Relaxed structures: I41/a BaAu2O4(110) on R-3c Al2O3(01-12)

1 cell of BaAu2O4(110) on 2 of Al2O3(01-12), with [1-11] along [20-2-1]; the film is strained by +4.5% and −0.5% in the plane and −1.8% along its normal. The learned potential PET-MAD placed the film on the substrate, for up to three pairs of terminations. DFT then relaxed up to 6 Å on each side of the interface, with the rest of the substrate held and the rest of the film rigid, and the same atoms of each slab alone.

The interface (40 Al, 16 Au, 8 Ba and 92 O atoms), relaxed in r2SCAN+rVV10:
156
Lattice="4.7491 5.1145 0 -4.7491 5.1145 0 0 0 48" pbc="T T F"
O -0.766 3.574 6.98
O -1.608 6.132 6.978
O 3.141 6.132 6.978
O -0.766 8.689 6.98
Al -2.239 2.68 7.387
Al -0.135 5.237 7.387
Al 4.614 5.237 7.387
Al -2.239 7.795 7.387
O 0.93 1.597 7.893
O -3.304 4.154 7.893
O 1.445 4.154 7.893
O 0.93 6.712 7.893
Al 0.019 3.032 8.669
Al -2.392 5.589 8.668
Al 2.357 5.589 8.668
Al 0.019 8.146 8.669
O -1.639 2.291 9.118
O -0.735 4.849 9.118
O 4.014 4.849 9.118
O -1.639 7.406 9.118
O 0.736 3.118 10.395
O -3.111 5.676 10.394
O 1.638 5.676 10.394
O 0.736 8.232 10.395
Al -0.001 4.905 10.781
Al -2.373 7.463 10.78
Al 2.376 7.462 10.78
Al -0.001 10.02 10.781
O -0.92 1.233 11.488
O -1.454 3.791 11.488
O 3.295 3.791 11.488
O -0.92 6.348 11.488
Al 0 2.676 12.196
Al -2.375 5.233 12.196
Al 2.375 5.233 12.196
Al 0 7.79 12.196
O 1.647 1.909 12.552
O -4.022 4.466 12.552
O 0.727 4.466 12.552
O 1.647 7.023 12.552
O -0.727 2.763 13.897
O -1.647 5.32 13.897
O 3.102 5.32 13.897
O -0.727 7.878 13.897
Al 0 4.553 14.252
Al -2.374 7.11 14.252
Al 2.374 7.11 14.252
Al 0 9.668 14.252
O 1.454 3.438 14.96
O -3.829 5.995 14.96
O 0.92 5.995 14.96
O 1.454 8.553 14.96
Al 0 2.323 15.668
Al -2.374 4.881 15.668
Al 2.374 4.881 15.668
Al 0 7.438 15.668
O -0.727 4.114 16.023
O -1.647 6.671 16.023
O 3.102 6.671 16.023
O -0.727 9.228 16.023
O 0.727 2.411 17.369
O -3.102 4.968 17.369
O 1.647 4.968 17.369
O 0.727 7.525 17.369
Al 0 4.201 17.724
Al -2.374 6.758 17.724
Al 2.374 6.758 17.724
Al 0 9.315 17.724
O -1.458 3.09 18.416
O -0.925 5.64 18.426
O 3.83 5.64 18.422
O -1.455 8.2 18.422
Al 0.007 1.972 19.113
Al -2.378 4.522 19.143
Al -0.004 7.08 19.14
Al 2.382 4.521 19.151
O 0.724 3.773 19.505
O -3.106 6.305 19.51
O 1.643 6.316 19.51
O 0.739 8.863 19.528
O -0.756 2.049 20.755
O 3.1 4.588 20.844
O -0.711 7.157 20.817
O -1.65 4.605 20.855
Al 0.003 3.87 21.226
Al -2.305 6.387 21.186
Al 2.361 6.411 21.199
Al -0.029 8.878 21.236
O 1.441 2.699 21.873
O 0.936 5.29 21.995
O -3.821 5.227 22.05
O 1.434 7.829 22.054
Al -0.047 1.645 22.404
Al -2.316 4.148 22.685
Al 2.38 4.342 22.704
O -0.749 3.29 22.948
O 3.196 5.948 22.877
Al 0.137 6.684 22.92
O -1.565 5.841 23.013
O -0.827 8.38 23.029
Au -2.225 7.414 24.161
O 1.912 4.138 24.514
O 0.631 6.515 24.644
O -3.068 3.799 25.118
O 1.143 1.403 25.204
Ba 3.197 6.588 25.334
Au 0.071 7.967 25.899
Au -2.354 5.331 26.221
O 4.058 4.416 26.891
O -1.409 6.968 26.95
Ba 1.396 3.778 27.149
O -1.264 4.295 27.552
O -0.368 1.853 27.774
Au -2.104 2.647 28.367
Au -4.482 5.194 28.433
O 1.884 6.013 28.973
O 0.931 8.536 29.066
Ba -0.84 6.477 29.465
O 2.118 3.428 29.884
O -3.556 6.005 30.009
Au 0.389 2.642 30.582
Au 2.764 5.201 30.584
O -0.415 4.393 31.16
O -1.336 1.856 31.286
Ba -3.172 3.905 31.701
O -0.261 6.966 32.113
O 3.571 4.389 32.233
Au 0.39 5.199 32.814
Au -1.985 7.756 32.813
O -2.797 6.011 33.397
O 1.042 3.433 33.519
Ba -0.797 1.377 33.927
O -2.631 3.428 34.344
O 1.193 6.005 34.468
Au -1.985 5.201 35.044
Au 0.389 7.756 35.042
O -0.415 9.508 35.62
O -1.336 6.971 35.746
Ba 1.577 3.905 36.16
O -0.156 1.819 36.609
O -1.125 4.348 36.66
Au -1.859 2.59 37.329
Au -4.253 5.165 37.268
O 1.17 8.516 37.963
O 2.108 5.991 38.073
Ba -0.737 6.621 38.169
O 2.136 3.369 38.817
O -3.356 5.922 38.892
Au 3.017 4.983 39.606
Au 0.606 2.452 39.773
O -1.057 1.555 40.433
Ba -2.75 3.755 40.514
O -0.293 7.762 40.464
O -0.129 3.854 41.045
Au -0.106 5.809 41.042
O -0.792 8.979 41.096

The strained slab of I41/a BaAu2O4(110) alone (16 Au, 8 Ba and 32 O atoms), relaxed in r2SCAN+rVV10:
56
Lattice="4.7491 5.1145 0 -4.7491 5.1145 0 0 0 30.72" pbc="T T F"
O 2.274 4.533 6.925
Au 2.067 2.724 7.301
O -3.069 6.023 7.797
Ba -1.133 1.269 8.114
O -2.698 3.376 8.617
O 1.135 5.938 8.963
Au -2.086 5.158 9.274
Au 0.342 7.692 9.282
O -0.477 9.452 9.846
O -1.406 6.92 9.958
Ba 1.55 3.864 10.38
O -0.278 1.785 10.721
O -1.172 4.324 10.835
Au -1.968 2.596 11.456
Au -4.353 5.155 11.454
O 1.991 5.975 12.069
O 1.074 8.518 12.173
Ba -0.748 6.457 12.532
O 2.192 3.386 12.973
O -3.482 5.963 13.098
Au 0.463 2.6 13.671
Au 2.838 5.159 13.673
O -0.341 4.351 14.249
O -1.262 1.814 14.375
Ba -3.098 3.863 14.79
O -0.187 6.924 15.202
O 3.645 4.347 15.322
Au 0.464 5.157 15.903
Au -1.911 7.714 15.902
O -2.723 5.97 16.486
O 1.115 3.391 16.608
Ba -0.723 1.335 17.016
O -2.557 3.386 17.433
O 1.267 5.963 17.557
Au -1.911 5.159 18.133
Au 0.463 7.714 18.131
O -0.341 9.466 18.709
O -1.262 6.929 18.835
Ba 1.651 3.863 19.25
O -0.082 1.777 19.698
O -1.051 4.306 19.749
Au -1.785 2.548 20.418
Au -4.179 5.123 20.357
O 1.244 8.474 21.052
O 2.182 5.949 21.162
Ba -0.663 6.579 21.258
O 2.21 3.327 21.906
O -3.282 5.88 21.981
Au 3.091 4.941 22.695
Au 0.68 2.41 22.862
O -0.983 1.513 23.522
Ba -2.676 3.713 23.603
O -0.219 7.72 23.553
O -0.055 3.812 24.134
Au -0.032 5.767 24.131
O -0.718 8.937 24.185
